Relaxed crystal structures

Tl2Ge2O7 (Fd-3m), relaxed in r2SCAN+rVV10:
{"group": "Fd-3m", "origin": 2, "cell": {"a": 9.89}, "sites": [["Tl", "16c", 0, 0, 0], ["Ge", "16d", 0.5, 0.5, 0.5], ["O", "8a", 0.125, 0.125, 0.125], ["O", "48f", 0.4257, 0.125, 0.125]]}

LiSr2Ge3 (Fmmm), relaxed in r2SCAN+rVV10:
{"group": "Fmmm", "cell": {"a": 8.666, "b": 9.138, "c": 14.922}, "sites": [["Li", "8i", 0, 0, 0.1661], ["Sr", "8f", 0.25, 0.25, 0.25], ["Sr", "8h", 0, 0.2581, 0], ["Ge", "8i", 0, 0, 0.334], ["Ge", "16n", 0.2495, 0, 0.0828]]}
